Relaxed structures from a DFT study of Zr on In's site at the I2 stacking fault on (0001) in InN (P63mc)

They can include metastable forms and reference structures, such as a clean host or a free molecule. Learned potentials proposed many of the starting structures, and made any amorphous part.

A guest at one site (In95N96Zr, charge +1), relaxed in r2SCAN:
192
Lattice="10.6427 -6.1446 0 0 12.2892 0 -1.7738 -1.0241 22.9259" pbc="T T T"
N 5.323 -3.072 2.154
N 8.87 -3.071 2.154
N 0.002 0.001 2.154
N 3.549 0.001 2.156
N 7.096 0.001 2.155
N 1.775 3.073 2.156
N 5.322 3.073 2.157
N 8.871 3.073 2.155
N 0.001 6.146 2.154
N 3.549 6.145 2.154
N 7.097 6.146 2.155
N 1.775 9.218 2.154
In 8.871 -5.12 2.843
In 3.549 -2.048 2.842
In 7.096 -2.047 2.843
In 1.775 1.025 2.844
In 5.323 1.025 2.844
In 8.87 1.025 2.843
In 0.001 4.097 2.842
In 3.549 4.097 2.844
In 7.097 4.097 2.843
In 1.775 7.169 2.843
In 5.322 7.169 2.843
In 0.002 10.242 2.843
N 8.872 -5.119 5.015
N 3.549 -2.047 5.015
N 7.096 -2.046 5.015
N 1.775 1.026 5.018
N 5.323 1.026 5.018
N 8.869 1.025 5.016
N 0.001 4.098 5.015
N 3.549 4.098 5.018
N 7.097 4.098 5.015
N 1.776 7.169 5.015
N 5.322 7.169 5.016
N 0.002 10.244 5.015
In 5.323 -3.071 5.699
In 8.87 -3.071 5.699
In 0.001 0.001 5.701
In 3.549 0 5.699
In 7.097 0.001 5.701
In 1.774 3.075 5.699
In 5.324 3.074 5.699
In 8.871 3.074 5.699
In 0.001 6.146 5.699
In 3.549 6.146 5.701
In 7.097 6.146 5.699
In 1.775 9.218 5.699
N 5.322 -3.073 7.872
N 8.869 -3.069 7.872
N 0.006 0.004 7.881
N 3.549 0 7.878
N 7.092 0.004 7.881
N 1.774 3.074 7.878
N 5.323 3.074 7.878
N 8.872 3.075 7.872
N -0.001 6.146 7.872
N 3.549 6.141 7.881
N 7.099 6.147 7.872
N 1.776 9.216 7.872
In 1.774 1.025 8.549
In 5.323 1.025 8.549
In 3.549 4.099 8.549
In 8.869 -5.116 8.562
In 3.549 -2.053 8.561
In 7.094 -2.049 8.562
In 8.871 1.028 8.562
In -0.004 4.101 8.561
In 7.101 4.101 8.561
In 1.772 7.17 8.562
In 5.325 7.169 8.562
In 0.003 10.24 8.562
N 8.875 -5.12 10.74
N 3.548 -2.046 10.739
N 7.092 -2.043 10.74
N 8.863 1.025 10.74
N 0.002 4.096 10.739
N 7.093 4.095 10.739
N 1.776 7.164 10.74
N 5.319 7.163 10.74
N 0.003 10.246 10.74
N 1.837 1.061 10.77
N 5.258 1.061 10.77
N 3.547 4.023 10.77
In 7.095 -4.096 11.446
In 8.868 -1.024 11.448
Zr 3.547 2.048 11.448
In 8.869 5.121 11.448
In 0 8.193 11.446
In 3.547 8.192 11.448
In 1.773 -1.039 11.45
In 5.322 -1.039 11.45
In -0.014 2.055 11.45
In 7.108 2.055 11.45
In 1.761 5.129 11.45
In 5.334 5.129 11.45
N 3.546 2.047 13.539
N 7.094 -4.098 13.615
N 1.772 -1.021 13.616
N 5.321 -1.021 13.616
N 8.871 -1.027 13.617
N 0.002 2.044 13.616
N 7.091 2.044 13.616
N 1.777 5.118 13.616
N 5.316 5.118 13.616
N 8.865 5.118 13.617
N -0.001 8.192 13.615
N 3.546 8.195 13.617
In 5.321 -3.075 14.326
In 8.866 -3.074 14.326
In -0.007 -0.004 14.328
In 3.547 -0.016 14.33
In 7.1 -0.004 14.328
In 1.76 3.079 14.33
In 5.333 3.078 14.33
In 8.869 3.071 14.326
In -0.002 6.145 14.326
In 3.546 6.15 14.328
In 7.094 6.145 14.326
In 1.771 9.214 14.326
N 5.32 -3.072 16.487
N 8.869 -3.075 16.487
N -0.002 -0.002 16.488
N 3.546 0.004 16.481
N 7.094 -0.002 16.488
N 1.778 3.068 16.481
N 5.315 3.067 16.481
N 8.866 3.07 16.487
N 0 6.142 16.487
N 3.546 6.143 16.488
N 7.092 6.142 16.487
N 1.772 9.217 16.487
In 7.094 -4.098 17.189
In 1.771 -1.026 17.189
In 5.322 -1.026 17.189
In 8.869 -1.027 17.189
In -0.002 2.045 17.189
In 3.546 2.046 17.197
In 7.094 2.045 17.189
In 1.773 5.12 17.189
In 5.319 5.12 17.189
In 8.867 5.118 17.189
In -0.001 8.191 17.189
In 3.546 8.192 17.189
N 7.095 -4.098 19.352
N 1.774 -1.024 19.351
N 5.319 -1.024 19.352
N 8.868 -1.025 19.353
N 0.001 2.047 19.351
N 3.547 2.047 19.356
N 7.093 2.048 19.352
N 1.773 5.117 19.352
N 5.321 5.117 19.352
N 8.868 5.119 19.353
N -0.001 8.191 19.352
N 3.547 8.191 19.353
In 5.321 -3.073 20.05
In 8.869 -3.074 20.05
In 0 -0.001 20.05
In 3.547 -0.002 20.054
In 7.094 -0.001 20.05
In 1.772 3.071 20.054
In 5.321 3.071 20.054
In 8.868 3.071 20.05
In 0 6.143 20.05
In 3.547 6.143 20.05
In 7.094 6.143 20.05
In 1.773 9.216 20.05
N 5.322 -3.072 22.217
N 8.87 -3.073 22.217
N 0.001 0 22.216
N 3.548 0 22.219
N 7.095 0 22.216
N 1.774 3.072 22.219
N 5.321 3.072 22.22
N 8.869 3.072 22.217
N 0.001 6.144 22.217
N 3.548 6.144 22.216
N 7.095 6.144 22.217
N 1.774 9.217 22.217
In 7.095 -4.097 22.91
In 1.774 -1.024 22.912
In 5.322 -1.024 22.911
In 0 2.047 22.912
In 3.548 2.048 22.913
In 7.096 2.048 22.911
In -1.773 5.12 22.91
In 1.774 5.121 22.911
In 5.322 5.121 22.911
In 0 8.192 22.91
In 3.548 8.193 22.91
In -1.773 11.265 22.91

A guest at one site (In95N96Zr, charge +1), relaxed in r2SCAN:
192
Lattice="10.6427 -6.1446 0 0 12.2892 0 -1.7738 -1.0241 22.9259" pbc="T T T"
N 5.321 -3.072 2.153
N 8.87 -3.073 2.156
N 0.001 0 2.161
N 3.547 0 2.161
N 7.095 0 2.154
N 1.774 3.071 2.161
N 5.321 3.072 2.156
N 8.87 3.072 2.153
N 0 6.144 2.153
N 3.548 6.144 2.154
N 7.096 6.145 2.154
N 1.774 9.217 2.156
In 8.868 -5.12 2.84
In 3.548 -2.05 2.84
In 7.095 -2.048 2.838
In 1.774 1.024 2.845
In 5.323 1.024 2.84
In 8.869 1.024 2.838
In -0.001 4.097 2.84
In 3.549 4.097 2.84
In 7.096 4.097 2.838
In 1.774 7.168 2.838
In 5.322 7.168 2.838
In 0 10.239 2.84
N 8.869 -5.122 5.019
N 3.549 -2.049 5.019
N 7.097 -2.049 5.011
N 1.774 1.024 5.033
N 5.322 1.022 5.019
N 8.869 1.024 5.012
N 0.001 4.097 5.019
N 3.547 4.097 5.019
N 7.094 4.095 5.011
N 1.774 7.17 5.011
N 5.322 7.168 5.012
N -0.001 10.241 5.019
In 5.326 -3.075 5.698
In 8.868 -3.072 5.699
In -0.009 -0.006 5.685
In 3.557 -0.006 5.685
In 7.1 -0.003 5.698
In 1.774 3.083 5.685
In 5.324 3.073 5.699
In 8.865 3.07 5.698
In 0.001 6.149 5.698
In 3.547 6.149 5.698
In 7.092 6.141 5.698
In 1.774 9.215 5.699
N 5.322 -3.069 7.87
N 8.874 -3.075 7.871
N 0.056 0.032 7.896
N 3.493 0.032 7.896
N 7.092 -0.002 7.87
N 1.774 3.008 7.896
N 5.318 3.07 7.87
N 8.87 3.076 7.87
N 0.004 6.142 7.87
N 3.545 6.142 7.87
N 7.1 6.142 7.87
N 1.775 9.221 7.871
Zr 1.774 1.024 8.547
In 8.853 -5.116 8.573
In 3.552 -2.065 8.573
In 7.098 -2.049 8.573
In 5.338 1.029 8.573
In 8.87 1.024 8.57
In -0.012 4.108 8.573
In 3.56 4.108 8.573
In 7.094 4.095 8.573
In 1.774 7.17 8.573
In 5.322 7.168 8.57
In -0.003 10.224 8.573
N 1.774 1.024 10.642
N 8.872 -5.125 10.739
N 7.1 -2.051 10.742
N 3.551 -2.044 10.739
N 5.32 1.02 10.739
N 8.87 1.024 10.739
N 0.006 4.096 10.739
N 3.543 4.096 10.739
N 7.092 4.094 10.742
N 1.775 7.173 10.742
N 5.322 7.168 10.739
N -0.002 10.245 10.739
In 1.775 -1.036 11.448
In -0.01 2.054 11.448
In 3.559 2.054 11.448
In 7.095 -4.098 11.453
In 5.329 -1.028 11.454
In 8.87 -1.023 11.453
In 7.097 2.046 11.453
In 1.774 5.128 11.454
In 5.321 5.122 11.453
In 8.863 5.117 11.454
In -0.001 8.192 11.453
In 3.55 8.192 11.452
N 7.098 -4.099 13.62
N 1.774 -1.017 13.606
N 5.324 -1.025 13.621
N 8.873 -1.025 13.62
N 0.007 2.044 13.606
N 3.541 2.044 13.606
N 7.093 2.046 13.62
N 1.774 5.122 13.621
N 5.319 5.119 13.62
N 8.867 5.119 13.62
N 0 8.196 13.62
N 3.549 8.196 13.62
In 5.324 -3.074 14.328
In 8.872 -3.074 14.323
In -0.002 -0.002 14.325
In 3.551 -0.002 14.325
In 7.098 -0.002 14.328
In 1.774 3.075 14.325
In 5.319 3.071 14.323
In 8.867 3.071 14.328
In 0.001 6.147 14.328
In 3.548 6.147 14.328
In 7.093 6.143 14.328
In 1.774 9.22 14.323
N 5.323 -3.073 16.491
N 8.872 -3.074 16.487
N 0.001 0 16.487
N 3.547 0 16.487
N 7.096 -0.001 16.491
N 1.774 3.072 16.487
N 5.319 3.071 16.487
N 8.868 3.072 16.491
N 0.001 6.145 16.491
N 3.548 6.145 16.491
N 7.095 6.144 16.491
N 1.774 9.22 16.487
In 7.097 -4.097 17.188
In 1.774 -1.023 17.189
In 5.322 -1.024 17.188
In 8.87 -1.025 17.188
In 0.001 2.047 17.189
In 3.547 2.048 17.189
In 7.094 2.048 17.188
In 1.774 5.12 17.188
In 5.321 5.12 17.188
In 8.87 5.121 17.188
In 0.001 8.194 17.188
In 3.548 8.194 17.188
N 7.097 -4.096 19.355
N 1.774 -1.023 19.355
N 5.321 -1.024 19.355
N 8.87 -1.025 19.355
N 0.001 2.047 19.355
N 3.548 2.048 19.355
N 7.095 2.049 19.355
N 1.774 5.12 19.355
N 5.322 5.12 19.355
N 8.87 5.121 19.355
N 0.001 8.194 19.355
N 3.547 8.194 19.355
In 5.322 -3.072 20.048
In 8.87 -3.073 20.05
In 7.096 0 20.047
In 5.321 3.072 20.049
In 8.869 3.073 20.049
In 0.001 6.145 20.048
In 3.548 6.145 20.047
In 7.096 6.144 20.049
In 1.774 9.218 20.05
In 0 0 20.051
In 3.548 0 20.05
In 1.774 3.072 20.05
N 5.322 -3.073 22.218
N 8.87 -3.073 22.22
N 0 0 22.222
N 3.547 0 22.22
N 7.096 0 22.217
N 1.773 3.071 22.22
N 5.321 3.072 22.219
N 8.869 3.073 22.219
N 0 6.145 22.218
N 3.548 6.145 22.217
N 7.096 6.144 22.219
N 1.774 9.218 22.22
In 7.096 -4.097 22.908
In -1.773 -1.024 22.911
In 1.774 -1.024 22.912
In 5.322 -1.024 22.907
In 0 2.048 22.912
In 3.548 2.048 22.909
In 7.096 2.048 22.907
In -1.773 5.12 22.906
In 1.774 5.121 22.907
In 5.322 5.121 22.907
In 0 8.193 22.908
In 3.548 8.193 22.907

A guest at one site (In95N96Zr, charge +1), relaxed in r2SCAN:
192
Lattice="10.6427 -6.1446 0 0 12.2892 0 -1.7738 -1.0241 22.9259" pbc="T T T"
N 5.322 -3.072 2.153
N 8.87 -3.072 2.153
N 0.001 0 2.156
N 3.548 0 2.156
N 7.096 0 2.153
N 1.775 3.072 2.156
N 5.322 3.072 2.153
N 8.87 3.073 2.153
N 0.001 6.144 2.153
N 3.549 6.145 2.153
N 7.096 6.145 2.153
N 1.775 9.217 2.153
In 8.869 -5.12 2.848
In 3.548 -2.049 2.847
In 7.096 -2.048 2.846
In 1.774 1.024 2.849
In 5.322 1.025 2.847
In 8.87 1.024 2.846
In 0 4.097 2.847
In 3.549 4.097 2.847
In 7.096 4.097 2.846
In 1.774 7.169 2.846
In 5.322 7.169 2.846
In 0.001 10.241 2.848
N 8.87 -5.12 5.017
N 3.548 -2.048 5.016
N 7.096 -2.049 5.015
N 1.774 1.024 5.018
N 5.322 1.025 5.016
N 8.87 1.025 5.015
N 0.001 4.096 5.016
N 3.549 4.096 5.016
N 7.096 4.097 5.015
N 1.774 7.169 5.015
N 5.323 7.169 5.015
N 0.001 10.241 5.017
In 5.322 -3.072 5.705
In 8.87 -3.072 5.705
In 0.001 0 5.706
In 3.549 0 5.705
In 7.096 0 5.703
In 1.775 3.073 5.705
In 5.323 3.073 5.705
In 8.87 3.072 5.705
In 0.001 6.144 5.705
In 3.548 6.145 5.703
In 7.096 6.145 5.705
In 1.775 9.217 5.705
N 5.32 -3.071 7.877
N 8.87 -3.072 7.878
N 0.001 0 7.879
N 3.548 0 7.878
N 7.096 0 7.874
N 1.775 3.072 7.878
N 5.325 3.074 7.877
N 8.87 3.072 7.878
N 0.001 6.142 7.877
N 3.548 6.145 7.874
N 7.096 6.145 7.878
N 1.774 9.217 7.878
In 8.869 -5.12 8.564
In 3.547 -2.047 8.566
In 7.095 -2.047 8.564
In 1.775 1.025 8.564
In 5.324 1.025 8.563
In 8.869 1.023 8.563
In 0.001 4.095 8.566
In 3.55 4.098 8.563
In 7.097 4.097 8.566
In 1.775 7.167 8.564
In 5.321 7.169 8.563
In 0.001 10.24 8.564
N 8.869 -5.12 10.75
N 7.094 -2.048 10.743
N 1.775 1.024 10.75
N 5.324 1.025 10.743
N 8.87 1.022 10.743
N 3.551 4.097 10.743
N 1.774 7.166 10.743
N 5.32 7.17 10.743
N 0.001 10.24 10.75
N 3.543 -2.046 10.752
N 0.001 4.091 10.752
N 7.101 4.099 10.752
In 7.09 -4.093 11.438
In 1.775 -1.025 11.429
In 5.323 -1.021 11.439
In 8.866 -1.025 11.439
In 0.001 2.048 11.429
In 7.098 2.045 11.439
In 3.554 2.051 11.438
In 1.778 5.12 11.439
In 5.321 5.123 11.439
In 8.869 5.12 11.429
In 0.001 8.186 11.438
In 3.546 8.19 11.439
N 7.097 -4.097 13.616
N 1.712 -0.989 13.65
N 5.316 -1.024 13.617
N 8.871 -1.03 13.617
N 0.001 1.976 13.65
N 3.547 2.047 13.616
N 7.099 2.052 13.617
N 1.772 5.115 13.617
N 5.327 5.121 13.617
N 8.932 5.156 13.65
N 0.001 8.193 13.616
N 3.545 8.197 13.616
In 5.32 -3.072 14.321
In 8.856 -3.064 14.323
Zr 0 0 14.329
In 3.562 0.006 14.323
In 7.096 0 14.32
In 1.787 3.081 14.323
In 5.323 3.073 14.321
In 8.868 3.056 14.323
In 0.001 6.142 14.321
In 3.548 6.144 14.32
In 7.081 6.151 14.323
In 1.775 9.201 14.323
N 0.001 0 16.409
N 5.321 -3.072 16.485
N 8.871 -3.076 16.484
N 3.544 0 16.484
N 7.096 0 16.484
N 1.773 3.069 16.484
N 5.323 3.072 16.485
N 8.872 3.075 16.484
N 0.001 6.143 16.485
N 3.548 6.144 16.483
N 7.099 6.144 16.484
N 1.772 9.219 16.484
In 7.092 -4.095 17.189
In 1.788 -1.033 17.196
In 5.324 -1.025 17.187
In 8.869 -1.022 17.187
In 3.552 2.05 17.189
In 7.094 2.046 17.187
In 0.001 2.064 17.196
In 1.775 5.122 17.187
In 5.32 5.119 17.187
In 8.856 5.112 17.196
In 0.001 8.188 17.189
In 3.55 8.191 17.187
N 7.096 -4.097 19.35
N 1.769 -1.021 19.347
N 5.321 -1.024 19.349
N 8.87 -1.026 19.349
N 0.001 2.042 19.347
N 3.548 2.048 19.35
N 7.097 2.049 19.349
N 1.774 5.119 19.349
N 5.323 5.121 19.349
N 8.875 5.123 19.347
N 0.001 8.193 19.35
N 3.547 8.193 19.349
In 5.321 -3.072 20.051
In 8.868 -3.072 20.052
In 0.001 0 20.062
In 3.549 0.001 20.052
In 7.096 0 20.05
In 1.776 3.072 20.052
In 5.323 3.072 20.051
In 8.87 3.07 20.052
In 0.001 6.143 20.051
In 3.548 6.144 20.05
In 7.095 6.146 20.052
In 1.774 9.215 20.052
N 5.322 -3.073 22.215
N 8.871 -3.073 22.214
N 0.001 0 22.22
N 3.547 -0.001 22.214
N 7.096 0 22.214
N 1.773 3.071 22.214
N 5.322 3.072 22.215
N 8.87 3.074 22.214
N 0.001 6.145 22.215
N 3.548 6.144 22.214
N 7.097 6.144 22.214
N 1.774 9.218 22.214
In 3.548 -4.097 22.912
In 7.096 -4.097 22.913
In 1.775 -1.025 22.916
In 5.322 -1.024 22.912
In 0.001 2.049 22.917
In 3.548 2.048 22.912
In 7.096 2.048 22.912
In -1.773 5.121 22.912
In 1.775 5.121 22.912
In 5.322 5.12 22.912
In 0.001 8.193 22.913
In -1.774 11.264 22.917

A guest at one site (In95N96Zr, charge +1), relaxed in r2SCAN:
192
Lattice="10.6427 -6.1446 0 0 12.2892 0 -1.7738 -1.0241 22.9259" pbc="T T T"
N 5.322 -3.071 2.149
N 7.096 0.001 2.149
N 5.324 3.074 2.149
N 0.001 6.145 2.148
N 3.549 6.146 2.149
N 8.869 -3.072 2.157
N 0.001 0.001 2.172
N 3.549 0.003 2.158
N 1.776 3.073 2.158
N 8.871 3.072 2.157
N 7.096 6.147 2.158
N 1.774 9.217 2.157
In 8.861 -5.114 2.825
In 3.551 -2.048 2.837
In 7.092 -2.045 2.835
In 1.783 1.03 2.825
In 5.326 1.028 2.835
In 8.87 1.02 2.836
In 0.001 4.1 2.836
In 3.553 4.1 2.835
In 7.094 4.096 2.837
In 1.775 7.165 2.835
In 5.319 7.172 2.835
In 0.001 10.232 2.825
N 8.924 -5.15 5.037
N 7.097 -2.05 5.007
N 3.547 -2.046 5.008
N 1.72 0.994 5.037
N 5.319 1.027 5.007
N 8.873 1.028 5.007
N 0.001 4.096 5.008
N 3.547 4.094 5.007
N 7.098 4.099 5.008
N 1.772 7.173 5.007
N 5.326 7.171 5.007
N 0 10.306 5.036
In 5.323 -3.071 5.708
In 8.867 -3.053 5.708
Zr 0.001 0.002 5.69
In 3.565 -0.005 5.707
In 7.096 0.002 5.705
In 1.777 3.091 5.707
In 5.322 3.074 5.707
In 8.856 3.062 5.708
In 0.001 6.146 5.708
In 3.549 6.146 5.704
In 7.08 6.14 5.708
In 1.788 9.207 5.707
N 0 0.001 7.773
N 5.323 -3.071 7.871
N 8.871 -3.073 7.868
N 3.545 0.001 7.868
N 7.096 0.002 7.869
N 1.772 3.071 7.868
N 5.321 3.073 7.871
N 8.87 3.077 7.868
N 0.001 6.147 7.871
N 3.548 6.146 7.868
N 7.099 6.145 7.868
N 1.773 9.221 7.868
In 8.858 -5.112 8.575
In 3.552 -2.049 8.577
In 7.094 -2.045 8.576
In 1.785 1.032 8.575
In 5.324 1.026 8.575
In 8.869 1.024 8.576
In 0.001 4.102 8.577
In 3.549 4.099 8.575
In 7.092 4.096 8.577
In 1.775 7.168 8.575
In 5.32 7.17 8.575
In 0.001 10.23 8.576
N 8.876 -5.123 10.733
N 3.549 -2.048 10.743
N 7.098 -2.048 10.743
N 1.767 1.021 10.733
N 5.319 1.023 10.743
N 8.868 1.028 10.743
N 0 4.098 10.744
N 3.545 4.096 10.743
N 7.094 4.096 10.743
N 1.774 7.172 10.743
N 5.324 7.167 10.743
N 0 10.25 10.733
In 7.097 -4.097 11.451
In 1.777 -1.025 11.453
In 5.323 -1.025 11.454
In 8.869 -1.021 11.454
In 3.546 2.048 11.451
In 7.093 2.048 11.454
In 0 2.052 11.453
In 1.773 5.124 11.454
In 5.319 5.12 11.454
In 8.866 5.119 11.453
In 0 8.195 11.451
In 3.55 8.192 11.454
N 7.097 -4.098 13.619
N 1.772 -1.024 13.621
N 5.321 -1.025 13.623
N 8.869 -1.023 13.623
N -0.001 2.047 13.621
N 3.544 2.046 13.619
N 7.093 2.048 13.623
N 1.773 5.121 13.623
N 5.32 5.119 13.623
N 8.869 5.121 13.62
N -0.001 8.196 13.619
N 3.548 8.193 13.623
In 5.323 -3.074 14.326
In 8.869 -3.072 14.327
In -0.001 0 14.326
In 3.547 -0.001 14.326
In 7.094 0 14.327
In 1.772 3.073 14.326
In 5.319 3.071 14.326
In 8.867 3.072 14.326
In -0.001 6.147 14.326
In 3.547 6.144 14.327
In 7.094 6.143 14.326
In 1.774 9.217 14.326
N 5.321 -3.074 16.493
N 8.868 -3.073 16.493
N -0.001 -0.001 16.493
N 3.546 -0.001 16.493
N 7.094 0 16.494
N 1.772 3.071 16.493
N 5.32 3.071 16.493
N 8.868 3.072 16.493
N -0.001 6.145 16.493
N 3.547 6.144 16.494
N 7.095 6.143 16.493
N 1.773 9.217 16.493
In 7.095 -4.098 17.188
In 1.772 -1.025 17.188
In 5.32 -1.025 17.186
In 8.868 -1.025 17.186
In -0.001 2.047 17.188
In 3.546 2.047 17.187
In 7.094 2.048 17.187
In 1.773 5.12 17.186
In 5.321 5.12 17.187
In 8.868 5.12 17.189
In -0.001 8.193 17.188
In 3.547 8.192 17.187
N 7.095 -4.098 19.358
N 1.772 -1.024 19.358
N 5.321 -1.025 19.356
N 8.869 -1.025 19.357
N -0.001 2.046 19.358
N 3.548 2.048 19.357
N 7.096 2.049 19.357
N 1.773 5.12 19.356
N 5.322 5.12 19.357
N 8.869 5.12 19.359
N -0.001 8.193 19.358
N 3.547 8.193 19.357
In 5.321 -3.073 20.045
In 8.869 -3.073 20.046
In -0.001 -0.001 20.049
In 3.547 -0.001 20.045
In 7.095 0 20.044
In 1.773 3.072 20.045
In 5.321 3.072 20.046
In 8.868 3.072 20.049
In 0 6.144 20.045
In 3.547 6.144 20.045
In 7.095 6.144 20.049
In 1.773 9.217 20.046
N 5.323 -3.072 22.217
N 8.869 -3.073 22.22
N -0.001 -0.001 22.225
N 3.547 0 22.218
N 7.095 0.001 22.217
N 1.773 3.072 22.218
N 5.322 3.073 22.22
N 8.869 3.074 22.225
N 0.001 6.146 22.217
N 3.549 6.144 22.217
N 7.097 6.144 22.224
N 1.774 9.217 22.22
In 7.095 -4.095 22.904
In -1.773 -1.024 22.909
In 1.776 -1.024 22.905
In 5.322 -1.024 22.902
In 8.869 -1.023 22.901
In 0.001 2.05 22.905
In 3.547 2.048 22.902
In 7.095 2.047 22.904
In 1.774 5.121 22.902
In 5.321 5.121 22.905
In 0.001 8.192 22.904
In 3.549 8.193 22.901

A guest at one site (In95N96Zr, charge +1), relaxed in r2SCAN:
192
Lattice="10.6427 -6.1446 0 0 12.2892 0 -1.7738 -1.0241 22.9259" pbc="T T T"
N 5.321 -3.071 2.148
N 8.87 -3.072 2.147
N 0.007 0.004 2.139
N 3.542 0.004 2.139
N 7.094 0.001 2.148
N 1.774 3.065 2.139
N 5.322 3.072 2.147
N 8.871 3.074 2.148
N 0.001 6.143 2.148
N 3.548 6.143 2.148
N 7.097 6.146 2.148
N 1.774 9.218 2.147
In 8.87 -5.119 2.848
In 3.547 -2.048 2.848
In 7.095 -2.048 2.849
In 5.322 1.025 2.848
In 8.87 1.024 2.849
In 0 4.096 2.848
In 3.549 4.096 2.848
In 7.096 4.097 2.849
In 1.774 7.169 2.849
In 5.322 7.169 2.849
In 0.001 10.241 2.848
In 1.774 1.024 2.859
N 8.871 -5.121 5.011
N 3.548 -2.046 5.011
N 7.096 -2.048 5.013
N 1.774 1.024 5.017
N 5.32 1.024 5.011
N 8.87 1.024 5.013
N 0.002 4.095 5.011
N 3.547 4.096 5.011
N 7.096 4.097 5.013
N 1.774 7.17 5.013
N 5.322 7.169 5.013
N 0.001 10.243 5.011
In 5.322 -3.072 5.71
In 8.87 -3.072 5.71
In 0 0 5.715
In 3.549 0 5.715
In 7.096 0 5.71
In 1.774 3.073 5.715
In 5.322 3.073 5.71
In 8.87 3.073 5.71
In 0.001 6.144 5.71
In 3.548 6.145 5.71
In 7.096 6.145 5.71
In 1.774 9.218 5.71
N 5.321 -3.071 7.876
N 8.869 -3.072 7.877
N 0.001 0 7.88
N 3.548 0.001 7.88
N 7.095 0.001 7.876
N 1.775 3.072 7.88
N 5.323 3.073 7.876
N 8.87 3.073 7.877
N 0.001 6.144 7.876
N 3.548 6.145 7.876
N 7.096 6.146 7.877
N 1.774 9.217 7.877
In 8.869 -5.12 8.576
In 3.547 -2.048 8.575
In 7.095 -2.048 8.573
In 1.774 1.024 8.578
In 5.322 1.025 8.574
In 8.87 1.024 8.573
In 0 4.096 8.575
In 3.549 4.097 8.574
In 7.097 4.097 8.574
In 1.774 7.168 8.573
In 5.322 7.169 8.573
In 0.001 10.241 8.576
N 7.095 -2.048 10.748
N 5.322 1.025 10.749
N 8.87 1.024 10.748
N 3.549 4.096 10.749
N 7.097 4.098 10.749
N 1.774 7.168 10.748
N 5.322 7.17 10.748
N 8.87 -5.12 10.752
N 3.547 -2.047 10.751
N 1.774 1.024 10.753
N 0 4.095 10.751
N 0.001 10.241 10.752
In 7.095 -4.096 11.448
In 5.321 -1.023 11.447
In 8.869 -1.024 11.447
In 3.548 2.049 11.449
In 7.097 2.049 11.447
In 1.775 5.12 11.447
In 5.323 5.121 11.447
In 0.001 8.192 11.448
In 3.547 8.193 11.447
In 1.774 -1.024 11.452
In 0 2.048 11.452
In 8.87 5.121 11.451
N 7.096 -4.096 13.628
N 1.773 -1.023 13.633
N 5.321 -1.023 13.625
N 8.869 -1.025 13.625
N 0 2.047 13.634
N 3.548 2.048 13.628
N 7.097 2.049 13.625
N 1.775 5.119 13.625
N 5.323 5.121 13.625
N 8.871 5.121 13.632
N 0 8.193 13.627
N 3.547 8.193 13.625
In 5.321 -3.072 14.316
In 8.868 -3.071 14.319
In 0 0 14.325
In 3.549 0.001 14.319
In 7.095 0 14.316
In 1.775 3.073 14.319
In 5.323 3.073 14.316
In 8.869 3.071 14.319
In 0 6.144 14.316
In 3.548 6.145 14.316
In 7.094 6.145 14.319
In 1.774 9.215 14.319
N 5.323 -3.073 16.488
N 8.87 -3.071 16.497
N 0 0 16.512
N 3.548 -0.001 16.497
N 7.095 0 16.489
N 1.773 3.073 16.497
N 5.321 3.072 16.488
N 8.868 3.073 16.497
N 0 6.146 16.488
N 3.548 6.145 16.489
N 7.095 6.143 16.497
N 1.776 9.217 16.497
In 7.093 -4.095 17.176
In 1.783 -1.029 17.165
In 5.326 -1.027 17.175
In 8.87 -1.019 17.175
In 3.55 2.05 17.176
In 7.091 2.046 17.175
In 0 2.059 17.164
In 1.774 5.126 17.175
In 5.318 5.118 17.175
In 8.86 5.115 17.165
In 0.001 8.19 17.176
In 3.552 8.191 17.175
N 7.098 -4.098 19.347
N 5.318 -1.025 19.346
N 8.872 -1.026 19.346
N 3.546 2.047 19.347
N 7.096 2.052 19.346
N 1.772 5.118 19.346
N 5.325 5.119 19.346
N 0.001 8.196 19.347
N 3.547 8.197 19.346
N 1.72 -0.992 19.376
N 0.001 1.986 19.375
N 8.924 5.152 19.376
In 5.322 -3.072 20.046
In 8.856 -3.06 20.046
Zr 0 0 20.029
In 3.565 0.006 20.046
In 7.096 0 20.044
In 1.788 3.084 20.046
In 5.322 3.072 20.046
In 8.866 3.055 20.047
In 0.001 6.145 20.046
In 3.548 6.145 20.044
In 7.079 6.151 20.046
In 1.778 9.2 20.047
N 0.001 0 22.112
N 5.321 -3.072 22.21
N 8.871 -3.075 22.207
N 3.545 0 22.207
N 7.096 0 22.208
N 1.773 3.07 22.207
N 5.322 3.073 22.21
N 8.871 3.075 22.207
N 0.001 6.144 22.21
N 3.548 6.145 22.208
N 7.099 6.145 22.207
N 1.773 9.22 22.207
In 3.55 -4.097 22.912
In 7.093 -4.094 22.912
In 1.785 -1.03 22.913
In 5.324 -1.024 22.912
In 7.094 2.047 22.912
In 0.001 2.061 22.913
In 3.551 2.05 22.912
In -1.774 5.123 22.911
In 1.775 5.123 22.911
In 5.32 5.12 22.912
In 8.859 5.115 22.913
In 0.001 8.19 22.912
